Relaxed structures from a DFT study of interstitial H in amorphous InGaZnO4

They can include metastable forms and reference structures, such as a clean host or a free molecule. Learned potentials proposed many of the starting structures, and made any amorphous part.

A periodic cell (Ga24HIn24O96Zn24, charge +1), relaxed in HSE06:
169
Lattice="12.9318 0 0 0 12.9318 0 0 0 12.9318" pbc="T T T"
O 11.119 1.626 0.089
In 7.772 3.535 0.129
O 4.455 8.721 0.244
Zn 2.714 9.68 0.186
O 0.158 6.287 0.302
Zn 11.198 6.024 0.434
O 1.757 11.662 0.431
O 7.882 1.437 0.529
In 6.189 7.222 0.465
O 2.415 1.423 0.601
O 7.858 5.713 0.578
Ga 3.244 5.427 0.757
O 5.01 0.989 0.852
Ga 1.46 2.967 0.851
O 1.067 9.139 0.937
Ga 0.161 10.765 0.959
In 5.585 10.249 1.166
O 4.909 5.8 1.357
In 11.008 3.233 1.538
Ga 0.626 7.52 1.581
Ga 8.65 11.609 1.553
Zn 10.431 8.616 1.719
Zn 2.66 12.785 1.774
O 2.304 4.243 1.91
O 6.818 11.85 1.896
O 0.034 2.665 1.972
O 8.899 3.399 1.968
O 6.726 8.677 1.951
O 10.842 5.323 2.25
O 9.509 10.184 2.326
O 4.053 11.307 2.332
O 1.995 6.644 2.434
In 8.729 5.487 2.513
O 9.594 12.907 2.469
O 12.199 8.076 2.741
O 12.562 11.055 2.672
In 8.358 1.539 2.767
In 5.264 0.158 2.944
Zn 5.301 5.392 3.14
O 9.379 7.455 3.056
O 6.411 1.84 3.263
O 3.088 0.785 3.396
Ga 1.478 4.968 3.41
Zn 10.873 11.719 3.397
In 8.026 8.987 3.532
O 2.364 9.099 3.735
Ga 12.909 2.325 3.807
O 11.109 2.73 3.802
O 7.128 5.07 3.797
Zn 0.369 9.619 3.766
In 11.179 6.587 3.939
Ga 2.921 7.395 3.865
Zn 3.243 2.626 4
Ga 3.619 10.467 3.954
O 4.683 7.01 4.071
O 1.457 3.304 4.3
O 4.543 3.955 4.281
O 12.855 5.439 4.372
O 5.21 9.749 4.449
O 0.25 0.709 4.596
In 6.443 3.194 4.834
O 9.485 5.19 4.928
O 2.383 5.878 4.904
Ga 1.984 0.25 4.988
O 8.52 2.277 4.988
O 8.18 10.374 4.986
O 5.403 12.525 4.978
Ga 10.026 3.36 5.115
O 2.578 11.469 5.059
O 7.279 7.629 5.252
O 10.675 11.985 5.268
Ga 5.462 8.201 5.407
Ga 7.676 5.808 5.552
Zn 6.444 11.01 5.61
O 0.238 9.582 5.663
Zn 4.24 5.55 5.757
O 3.045 1.496 5.906
O 11.26 7.204 5.933
Ga 0.883 5.414 5.995
Zn 12.085 12.831 6.218
O 6.231 4.844 6.303
Ga 9.387 11.147 6.316
Zn 8.062 1.225 6.613
Zn 1.585 10.689 6.569
In 4.814 0.6 6.655
O 6.268 2.14 6.683
O 4.406 7.36 6.655
Ga 12.649 8.185 6.658
O 10.57 3.577 6.835
O 7.812 12.211 6.818
O 0.648 3.859 6.92
O 0.974 12.566 6.939
O 6.065 9.455 6.988
In 10.411 5.676 7.057
O 0.822 6.758 7.212
In 7.928 8.457 7.242
O 9.647 9.491 7.18
O 3.475 4.554 7.294
O 8.446 6.24 7.287
In 2.353 2.772 7.366
O 10.385 11.809 7.934
In 5.355 3.733 7.966
O 2.552 9.959 8.022
O 11.794 1.146 8.1
In 4.282 8.841 8.096
In 12.119 3.284 8.314
O 4.161 1.97 8.354
O 12.449 8.727 8.396
O 5.178 12.429 8.367
Zn 11.06 10.092 8.52
O 8.539 1.173 8.634
O 11.501 5.326 8.745
Zn 2.9 5.786 8.762
In 7.177 12.297 8.839
In 0.661 0.17 8.918
Ga 10.259 0.424 8.886
O 1.294 2.275 9.101
Zn 12.836 6.65 9.062
Zn 7.873 5.915 9.215
O 7.598 7.849 9.206
O 3.064 7.556 9.344
O 6.712 4.211 9.509
In 1.275 9.426 9.582
O 0.06 11.197 9.621
Ga 4.472 0.723 9.739
O 4.011 4.432 9.836
Zn 7.512 2.327 9.978
O 5.162 9.281 10.029
O 7.708 10.711 9.985
O 1.286 5.34 10.126
H 9.67 8.872 10.088
O 11.318 2.947 10.239
O 3.108 12.374 10.183
Ga 6.957 9.057 10.419
O 10.31 9.529 10.393
O 6.317 0.763 10.474
O 9.186 5.698 10.617
In 2.279 3.475 10.672
O 10.274 12.791 10.672
O 0.187 7.842 10.778
Zn 4.188 10.848 10.799
Ga 10.089 4.147 10.962
Ga 5.43 4.685 10.958
O 0.226 0.586 11.09
O 3.617 1.753 11.144
Zn 9.238 11.069 11.102
In 3.966 7.837 11.203
O 2.649 9.627 11.183
Zn 12.001 11.887 11.166
O 8.754 2.869 11.323
O 5.533 6.422 11.467
Ga 1.053 6.427 11.621
Ga 12.209 2.141 11.654
Zn 11.656 8.786 11.719
In 2.148 0.212 11.848
Zn 8.812 6.963 12.047
O 7.476 8.387 12.05
O 0.708 3.204 12.109
O 5.876 3.398 12.208
Zn 9.484 0.912 12.333
O 5.35 11.328 12.296
O 2.676 6.658 12.429
In 6.531 0.049 12.622
O 3.277 3.896 12.591
O 11.872 10.585 12.554
O 10.731 4.351 12.655
O 8.576 11.931 12.673
Ga 4.331 2.361 12.79
O 10.462 7.758 12.907

A periodic cell (Ga24HIn24O96Zn24, charge +1), relaxed in r2SCAN:
169
Lattice="12.9318 0 0 0 12.9318 0 0 0 12.9318" pbc="T T T"
O 11.138 1.61 0.114
In 7.751 3.487 0.15
O 4.544 8.631 0.121
Zn 2.691 9.102 0.189
O 0.131 6.258 0.346
In 6.369 7.122 0.314
Zn 11.11 6.032 0.37
O 7.927 1.382 0.521
O 1.605 11.893 0.508
O 2.531 1.573 0.603
Ga 3.283 5.476 0.688
O 7.775 5.544 0.675
O 5.017 0.936 0.838
Ga 1.391 2.98 0.865
O 1.051 9.162 1.034
In 5.535 10.217 1.084
Ga 0.188 10.837 1.069
O 4.932 5.839 1.308
In 11.016 3.239 1.521
Ga 0.549 7.506 1.625
Ga 8.654 11.537 1.562
Zn 10.458 8.598 1.732
Zn 2.712 12.822 1.747
O 2.297 4.294 1.788
O 6.678 8.608 1.818
O 6.813 11.78 1.882
O 0.022 2.629 1.997
O 8.942 3.329 1.999
O 10.853 5.305 2.215
O 9.491 10.112 2.34
O 4.048 11.296 2.3
O 1.995 6.682 2.424
In 8.731 5.421 2.52
O 9.598 12.823 2.523
In 8.395 1.493 2.818
O 12.173 8.07 2.818
O 12.537 11.046 2.795
In 5.313 0.122 2.914
O 9.374 7.396 3.05
Zn 5.346 5.414 3.071
O 6.424 1.841 3.239
O 3.133 0.788 3.365
Ga 1.512 4.995 3.354
In 7.931 8.862 3.376
Zn 10.865 11.719 3.53
O 7.13 5.06 3.833
O 2.354 9.105 3.77
Zn 0.357 9.583 3.82
Ga -0.001 2.376 3.85
O 11.129 2.722 3.861
Ga 2.928 7.404 3.87
Ga 3.621 10.465 3.925
Zn 3.31 2.626 3.954
In 11.152 6.533 3.973
O 4.697 7.004 4.046
O 1.532 3.323 4.223
O 4.561 3.985 4.223
O 12.867 5.408 4.331
O 5.229 9.749 4.391
O 0.301 0.749 4.63
O 8.089 10.393 4.728
In 6.439 3.189 4.835
Ga 2.051 0.262 4.926
O 2.386 5.884 4.885
O 8.52 2.26 5.009
O 9.498 5.172 4.968
O 5.442 12.532 4.975
O 2.605 11.472 5.062
Ga 10.03 3.34 5.163
O 7.279 7.64 5.235
Ga 5.459 8.207 5.372
H 8.653 9.905 5.393
O 10.702 12.114 5.426
Ga 7.663 5.812 5.571
Zn 6.43 11.015 5.626
Zn 4.248 5.549 5.715
O 0.236 9.56 5.718
O 3.087 1.526 5.842
Ga 0.881 5.388 5.969
O 11.286 7.131 5.988
Zn 12.192 0.058 6.247
O 6.185 4.867 6.314
O 4.382 7.391 6.625
Zn 1.571 10.71 6.562
Ga 9.542 11.367 6.648
In 4.817 0.604 6.655
Zn 8.085 1.284 6.676
O 6.274 2.152 6.71
Ga 12.659 8.142 6.695
O 0.568 3.78 6.801
O 9.468 9.536 6.753
O 7.853 12.229 6.816
O 10.497 3.517 6.915
O 6.067 9.506 6.943
O 1.046 12.593 6.987
In 10.374 5.637 7.141
O 3.392 4.559 7.217
O 0.864 6.699 7.245
In 2.307 2.747 7.315
O 8.41 6.239 7.317
In 7.885 8.414 7.314
In 5.296 3.76 7.979
In 4.269 8.905 8.046
O 2.526 10.017 8.039
O 11.79 1.041 8.1
O 4.107 1.953 8.335
In 12.127 3.218 8.316
O 10.297 11.664 8.301
O 12.416 8.645 8.44
O 5.15 12.404 8.37
Zn 2.803 5.835 8.626
O 8.56 1.176 8.674
O 11.529 5.265 8.791
Zn 11.165 10.05 8.949
In 7.169 12.335 8.873
In 0.74 0.082 8.988
Ga 10.277 0.448 9.03
O 1.24 2.303 9.076
Zn 12.793 6.643 9.118
O 7.334 7.787 9.181
Zn 7.738 5.881 9.304
O 3.013 7.585 9.282
O 6.669 4.184 9.531
In 1.299 9.358 9.605
Ga 4.421 0.704 9.722
O 3.98 4.461 9.725
O 12.923 11.11 9.707
O 7.738 10.713 9.933
Zn 7.481 2.359 10.021
O 5.1 9.357 9.987
O 1.268 5.371 10.146
O 2.957 12.396 10.136
O 11.231 2.891 10.2
Ga 6.901 9.132 10.37
O 6.293 0.764 10.453
O 9.262 5.854 10.518
In 2.266 3.498 10.613
O 10.249 9.344 10.564
O 0.192 7.853 10.831
Zn 4.056 10.862 10.846
O 10.268 12.797 10.789
Ga 10.078 4.245 10.91
Ga 5.288 4.583 11.021
O 0.185 0.614 11.069
O 3.591 1.747 11.123
In 4.035 7.781 11.082
O 2.617 9.59 11.24
Zn 9.267 10.899 11.153
O 8.737 2.994 11.303
Zn 11.99 11.914 11.284
O 5.552 6.347 11.392
Zn 9.24 7.641 11.372
Ga 12.154 2.192 11.642
Ga 1.02 6.421 11.665
Zn 11.75 8.904 11.782
In 2.098 0.282 11.879
O 7.535 8.439 11.943
O 0.727 3.187 12.09
O 5.889 3.247 12.159
O 5.328 11.33 12.225
Zn 9.517 0.818 12.404
O 3.46 4.049 12.399
O 2.649 6.793 12.452
In 6.548 0.025 12.591
O 10.874 4.326 12.563
O 11.871 10.649 12.69
O 8.567 11.842 12.677
Ga 4.297 2.343 12.802
O 10.547 7.804 12.923

A periodic cell (Ga24HIn24O96Zn24, charge +1), relaxed in HSE06:
169
Lattice="12.9318 0 0 0 12.9318 0 0 0 12.9318" pbc="T T T"
O 11.124 1.625 0.1
O 4.564 8.625 0.115
In 7.729 3.478 0.159
Zn 2.7 9.073 0.174
O 0.141 6.311 0.331
In 6.363 7.114 0.313
Zn 11.137 6.034 0.387
O 7.895 1.381 0.53
O 1.638 11.918 0.497
O 2.516 1.598 0.571
Ga 3.289 5.472 0.674
O 7.75 5.522 0.694
O 4.966 0.904 0.836
Ga 1.377 2.993 0.857
O 1.089 9.182 1.072
In 5.545 10.196 1.107
Ga 0.234 10.859 1.074
O 4.923 5.846 1.313
In 11.006 3.242 1.515
Ga 0.558 7.529 1.634
Ga 8.645 11.538 1.574
Zn 10.454 8.596 1.729
Zn 2.835 12.848 1.673
O 2.262 4.324 1.765
O 6.68 8.592 1.826
O 6.81 11.774 1.898
O 0.005 2.629 1.979
O 8.942 3.32 1.992
O 10.844 5.299 2.223
O 9.467 10.1 2.326
O 4.071 11.28 2.322
In 8.731 5.413 2.516
O 1.976 6.692 2.453
O 9.584 12.829 2.527
In 8.399 1.5 2.821
O 12.167 8.07 2.812
O 12.544 11.057 2.786
In 5.338 0.093 2.949
O 9.371 7.383 3.045
Zn 5.35 5.422 3.075
O 3.168 0.799 3.345
O 6.436 1.81 3.259
Ga 1.5 5.004 3.353
In 7.94 8.844 3.372
Zn 10.879 11.745 3.521
Ga 12.925 2.369 3.827
O 7.139 5.049 3.828
O 2.349 9.096 3.805
Zn 0.354 9.595 3.825
O 11.128 2.717 3.86
Ga 2.919 7.396 3.893
Ga 3.606 10.459 3.94
Zn 3.305 2.637 3.958
In 11.153 6.537 3.965
O 4.684 6.996 4.06
O 1.52 3.321 4.188
O 4.577 3.977 4.217
O 12.862 5.415 4.335
O 5.199 9.737 4.422
O 0.318 0.751 4.613
O 8.06 10.367 4.719
In 6.443 3.189 4.827
Ga 2.073 0.274 4.859
O 2.382 5.867 4.89
O 8.522 2.266 5.008
O 9.498 5.173 4.958
O 5.429 12.519 4.998
O 2.586 11.486 5.055
Ga 10.03 3.346 5.155
O 7.27 7.625 5.233
Ga 5.456 8.194 5.38
H 8.628 9.903 5.39
O 10.691 12.114 5.42
Ga 7.667 5.802 5.565
Zn 6.416 10.993 5.637
Zn 4.252 5.539 5.719
O 0.221 9.584 5.72
O 3.066 1.514 5.847
Ga 0.874 5.394 5.97
O 11.275 7.153 5.967
Zn 12.195 0.045 6.219
O 6.203 4.846 6.31
O 4.389 7.377 6.633
Zn 1.567 10.73 6.575
Ga 9.543 11.358 6.645
In 4.802 0.61 6.654
Zn 8.06 1.268 6.663
O 6.258 2.144 6.687
Ga 12.645 8.163 6.686
O 9.435 9.537 6.732
O 0.591 3.79 6.814
O 7.861 12.219 6.824
O 10.514 3.545 6.894
O 6.062 9.48 6.956
O 0.997 12.583 7.027
In 10.382 5.657 7.115
O 3.419 4.534 7.223
O 0.847 6.725 7.212
In 2.312 2.741 7.325
O 8.42 6.234 7.305
In 7.878 8.399 7.3
In 5.305 3.739 7.97
O 2.525 9.984 8.032
O 11.744 1.077 8.11
In 4.264 8.883 8.05
O 4.11 1.945 8.33
In 12.115 3.253 8.307
O 10.315 11.663 8.286
O 12.431 8.672 8.431
O 5.163 12.423 8.353
O 8.535 1.158 8.68
O 11.553 5.298 8.738
Zn 2.853 5.809 8.651
In 7.156 12.328 8.87
In 0.627 0.129 8.978
Ga 10.247 0.436 9.025
Zn 11.177 10.057 8.972
O 1.228 2.31 9.069
Zn 12.827 6.66 9.092
O 7.379 7.789 9.177
Zn 7.753 5.871 9.295
O 3.057 7.559 9.285
O 6.656 4.171 9.524
In 1.303 9.395 9.611
Ga 4.426 0.698 9.727
O 3.975 4.431 9.729
O -0.001 11.135 9.727
O 7.724 10.72 9.94
Zn 7.469 2.348 10.038
O 5.117 9.333 9.982
O 11.237 2.941 10.203
O 1.282 5.384 10.155
O 3.045 12.37 10.204
Ga 6.915 9.12 10.362
O 6.28 0.749 10.47
O 9.27 5.843 10.515
In 2.252 3.502 10.617
O 10.253 9.364 10.582
O 0.209 7.88 10.816
O 10.265 12.797 10.785
Ga 10.06 4.241 10.941
Zn 4.099 10.833 10.886
Ga 5.275 4.567 11.022
O 0.181 0.635 11.067
O 3.567 1.766 11.105
In 4.055 7.774 11.081
O 2.635 9.565 11.23
Zn 9.248 10.913 11.156
O 8.72 2.995 11.322
Zn 11.987 11.928 11.305
O 5.543 6.326 11.401
Zn 9.246 7.637 11.373
Ga 12.144 2.217 11.638
Ga 1.034 6.454 11.653
Zn 11.752 8.912 11.79
In 2.091 0.288 11.854
O 7.53 8.412 11.934
O 0.716 3.204 12.085
O 5.874 3.237 12.168
O 5.378 11.295 12.262
Zn 9.507 0.81 12.422
O 3.46 4.052 12.392
O 2.657 6.803 12.455
In 6.532 0.018 12.614
O 10.87 4.332 12.579
O 11.92 10.654 12.7
O 8.571 11.859 12.694
Ga 4.277 2.333 12.784
O 10.551 7.8 12.92

A periodic cell (Ga24HIn24O96Zn24, charge -1), relaxed in r2SCAN:
169
Lattice="12.9318 0 0 0 12.9318 0 0 0 12.9318" pbc="T T T"
O 10.514 7.927 0.032
O 11.199 1.633 0.083
Zn 10.913 6.095 0.317
O 12.896 6.13 0.309
O 4.408 8.778 0.281
In 6.351 7.225 0.41
Zn 2.617 9.545 0.401
O 7.841 5.705 0.629
O 1.766 11.559 0.562
O 2.337 1.32 0.744
O 0.797 8.999 0.728
O 5.267 1.206 0.839
Ga 3.29 5.411 0.792
Ga 1.521 2.946 0.906
Ga 0.125 10.73 1.032
In 5.581 10.3 1.098
In 11.024 3.33 1.366
O 4.921 5.893 1.385
Ga 0.418 7.418 1.557
Ga 8.674 11.601 1.603
O 8.921 3.256 1.81
Zn 10.386 8.618 1.805
O 6.855 11.926 1.797
O 6.763 8.739 1.894
Zn 2.577 12.717 1.916
O 12.926 2.766 1.992
O 2.324 4.259 1.965
O 10.793 5.323 2.185
O 4.165 11.451 2.3
O 9.687 12.915 2.442
In 8.686 5.406 2.503
O 9.526 10.215 2.451
O 1.698 6.624 2.585
O 12.085 8.06 2.773
O 12.603 10.964 2.79
In 5.362 0.258 2.895
O 9.322 7.424 3.107
O 2.509 9.19 3.095
In 8.788 1.643 3.177
Zn 5.204 5.5 3.193
O 6.72 1.754 3.348
Ga 1.365 4.906 3.439
O 3.095 0.756 3.464
Zn 10.876 11.607 3.458
In 7.962 8.96 3.569
Zn 0.567 9.54 3.72
Ga 12.828 2.254 3.79
O 7.078 5.096 3.793
Ga 3.621 10.481 3.815
O 10.975 2.598 3.852
Zn 3.198 2.612 4.008
In 11.148 6.568 3.995
Ga 2.527 7.499 4.043
O 4.372 7.037 4.149
O 4.534 3.909 4.22
O 1.392 3.2 4.283
O 12.678 5.21 4.445
O 5.195 9.76 4.391
O 0.212 0.638 4.584
In 6.433 3.208 4.812
O 9.487 5.229 4.911
O 2.411 11.326 4.938
O 5.367 12.54 4.942
O 2.269 5.698 4.954
O 8.149 10.37 5.021
Ga 1.966 0.195 5.052
O 1.139 8.304 5.111
O 8.612 2.386 5.205
Ga 10.131 3.483 5.228
O 7.135 7.631 5.218
O 10.665 11.981 5.313
Ga 5.305 8.205 5.372
Ga 7.657 5.833 5.548
Zn 6.401 11.038 5.582
Zn 4.125 5.578 5.752
O 3.045 1.485 5.923
Ga 0.79 5.279 6.033
O 11.433 7.176 6.019
O 6.194 4.869 6.238
H 12.845 10.014 6.301
Zn 12.115 12.812 6.269
Ga 9.392 11.094 6.368
In 4.836 0.628 6.641
Ga 0.036 8.112 6.625
Zn 1.448 10.636 6.553
Zn 8.095 1.27 6.745
O 6.295 2.161 6.698
O 4.39 7.355 6.733
O 7.817 12.234 6.803
O 0.592 3.687 6.918
O 10.65 3.729 6.931
O 5.962 9.563 6.948
O 1.086 12.6 6.913
O 9.592 9.36 7.126
In 10.432 5.823 7.238
In 7.781 8.486 7.202
O 3.447 4.565 7.31
O 8.443 6.321 7.254
In 2.375 2.758 7.411
O 0.873 6.505 7.4
In 5.368 3.809 7.941
O 2.493 9.95 7.974
O 10.389 11.581 7.994
O 11.844 0.993 8.072
In 4.262 8.879 8.129
O 5.092 12.406 8.339
O 4.19 2.024 8.382
In 12.148 3.132 8.367
O 12.475 8.55 8.383
Zn 10.853 9.73 8.633
O 8.645 1.049 8.698
Zn 2.729 5.841 8.729
In 7.121 12.276 8.805
Ga 10.338 0.227 8.883
In 0.901 0.057 8.975
O 11.403 5.217 9.007
O 7.237 7.921 9.11
O 1.319 2.233 9.16
Zn 12.757 6.629 9.174
O 6.476 4.759 9.339
Zn 7.846 6.077 9.29
O 2.953 7.614 9.401
In 1.292 9.32 9.601
O 0.167 11.13 9.625
Ga 4.464 0.744 9.732
O 3.863 4.538 9.909
O 7.699 10.771 10.015
O 5.034 9.411 10.06
O 2.974 12.448 10.122
O 1.176 5.308 10.194
Zn 7.855 2.01 10.285
O 11.327 2.901 10.262
O 6.294 0.722 10.377
O 9.406 6.254 10.414
Ga 6.841 9.168 10.379
O 10.319 9.399 10.526
O 8.595 3.698 10.607
Ga 10.25 4.547 10.566
In 2.279 3.471 10.731
O 10.373 12.673 10.675
Ga 5.408 4.88 10.851
O 0.179 7.826 10.858
Zn 4.039 10.908 10.865
O 0.288 0.534 11.116
Zn 9.308 10.922 11.116
Zn 12.095 11.79 11.122
O 3.69 1.723 11.221
In 3.861 7.903 11.284
O 2.556 9.68 11.305
Zn 9.215 7.863 11.416
O 5.464 6.576 11.511
Ga 12.267 2.091 11.606
Ga 0.966 6.364 11.707
Zn 11.79 8.934 11.806
In 2.195 0.19 11.966
O 7.481 8.584 11.994
O 5.995 3.596 12.06
O 0.723 3.178 12.167
O 8.078 1.61 12.325
O 5.265 11.467 12.274
Zn 9.741 0.618 12.39
In 6.625 0.08 12.533
O 10.421 4.424 12.478
O 2.589 6.641 12.527
Ga 4.604 2.513 12.693
O 3.299 3.838 12.681
In 8.089 3.769 12.68
O 11.787 10.749 12.677
O 8.658 11.872 12.71

A periodic cell (Ga24HIn24O96Zn24, charge -1), relaxed in HSE06:
169
Lattice="12.9318 0 0 0 12.9318 0 0 0 12.9318" pbc="T T T"
O 10.512 7.92 0.027
O 11.185 1.648 0.061
Zn 10.938 6.092 0.325
O 12.91 6.169 0.305
O 4.408 8.793 0.267
In 6.352 7.219 0.404
Zn 2.617 9.566 0.357
O 1.772 11.578 0.549
O 7.822 5.685 0.634
O 2.327 1.327 0.738
O 5.263 1.198 0.836
Ga 3.295 5.411 0.78
O 0.822 9.013 0.762
Ga 1.51 2.949 0.912
Ga 0.142 10.738 1.035
In 5.575 10.295 1.107
In 11.014 3.328 1.356
O 4.911 5.912 1.391
Ga 0.426 7.435 1.572
Ga 8.66 11.601 1.606
O 8.923 3.249 1.803
Zn 10.379 8.61 1.804
O 6.846 11.918 1.803
O 2.282 4.293 1.942
O 6.757 8.736 1.889
Zn 2.608 12.734 1.906
O 12.907 2.747 1.977
O 10.78 5.313 2.187
O 4.17 11.448 2.316
O 9.51 10.21 2.438
O 9.66 12.917 2.447
In 8.682 5.403 2.49
O 1.683 6.642 2.617
O 12.07 8.048 2.772
O 12.595 10.96 2.784
In 5.374 0.25 2.905
O 9.311 7.414 3.105
In 8.779 1.649 3.168
Zn 5.202 5.514 3.198
O 2.501 9.198 3.159
O 6.719 1.755 3.346
Ga 1.357 4.923 3.443
Zn 10.863 11.605 3.446
O 3.117 0.767 3.472
In 7.96 8.951 3.56
Zn 0.557 9.546 3.744
Ga 12.822 2.249 3.777
O 7.086 5.094 3.783
Ga 3.622 10.489 3.836
O 10.976 2.596 3.85
Zn 3.189 2.622 4.029
In 11.14 6.562 3.991
Ga 2.515 7.503 4.071
O 4.54 3.912 4.217
O 4.359 7.033 4.175
O 1.379 3.209 4.258
O 5.187 9.755 4.407
O 12.672 5.217 4.452
O 0.225 0.647 4.585
In 6.432 3.213 4.794
O 9.484 5.22 4.907
O 5.391 12.549 4.947
O 2.26 5.687 4.968
O 8.148 10.357 5.004
O 2.442 11.357 4.965
Ga 1.971 0.212 5.058
O 1.118 8.291 5.132
O 8.618 2.375 5.192
Ga 10.128 3.477 5.217
O 7.135 7.626 5.216
O 10.659 11.972 5.304
Ga 5.308 8.203 5.381
Ga 7.665 5.831 5.537
Zn 6.404 11.024 5.581
Zn 4.114 5.584 5.766
O 3.046 1.493 5.943
Ga 0.784 5.251 6.035
O 11.397 7.182 6.009
O 6.217 4.853 6.227
H 12.845 10.056 6.254
Zn 12.116 12.781 6.271
Ga 9.388 11.089 6.358
In 4.838 0.634 6.631
Ga 0.016 8.082 6.622
Zn 1.46 10.655 6.565
Zn 8.083 1.254 6.73
O 6.292 2.16 6.67
O 4.404 7.354 6.745
O 7.824 12.219 6.811
O 0.617 3.669 6.937
O 10.671 3.734 6.908
O 1.081 12.618 6.93
O 5.962 9.546 6.952
O 9.563 9.374 7.137
In 10.43 5.813 7.22
O 8.451 6.317 7.242
In 7.775 8.475 7.196
O 3.473 4.557 7.331
In 2.4 2.759 7.443
O 0.827 6.482 7.391
In 5.396 3.801 7.917
O 2.5 9.934 7.975
O 10.42 11.587 7.968
O 11.837 1.006 8.093
In 4.26 8.87 8.13
O 5.102 12.43 8.323
O 4.22 2.036 8.386
In 12.141 3.14 8.355
O 12.488 8.57 8.365
Zn 10.846 9.727 8.623
O 8.637 1.03 8.696
Zn 2.756 5.825 8.77
In 7.113 12.271 8.802
Ga 10.333 0.215 8.876
In 0.876 0.08 8.974
O 11.386 5.228 8.989
O 7.247 7.92 9.099
O 1.344 2.228 9.172
Zn 12.761 6.623 9.173
O 6.466 4.742 9.337
Zn 7.838 6.072 9.275
O 2.968 7.609 9.403
In 1.295 9.333 9.591
O 0.2 11.152 9.639
Ga 4.468 0.753 9.735
O 3.849 4.536 9.942
O 5.041 9.399 10.049
O 7.687 10.769 10.003
O 1.178 5.314 10.209
O 3.006 12.454 10.152
Zn 7.855 1.989 10.292
O 11.352 2.933 10.255
O 6.289 0.703 10.383
O 9.389 6.234 10.416
Ga 6.844 9.16 10.368
O 10.311 9.403 10.521
O 8.602 3.673 10.624
Ga 10.243 4.545 10.569
O 10.369 12.665 10.667
In 2.277 3.474 10.752
O 0.184 7.842 10.844
Ga 5.406 4.872 10.852
Zn 4.06 10.902 10.871
O 0.29 0.551 11.117
Zn 9.291 10.925 11.109
Zn 12.1 11.803 11.123
O 3.688 1.736 11.222
In 3.871 7.902 11.28
O 2.568 9.669 11.28
Zn 9.217 7.852 11.41
O 5.456 6.566 11.517
Ga 12.268 2.106 11.601
Ga 0.977 6.392 11.705
Zn 11.777 8.937 11.8
In 2.19 0.21 11.959
O 7.474 8.562 11.978
O 5.995 3.596 12.064
O 0.728 3.178 12.17
O 8.063 1.6 12.333
O 5.289 11.452 12.287
Zn 9.732 0.614 12.385
In 6.617 0.075 12.54
O 10.428 4.429 12.479
O 2.6 6.644 12.52
Ga 4.609 2.509 12.692
O 3.307 3.831 12.698
In 8.083 3.76 12.677
O 11.82 10.746 12.669
O 8.651 11.871 12.717
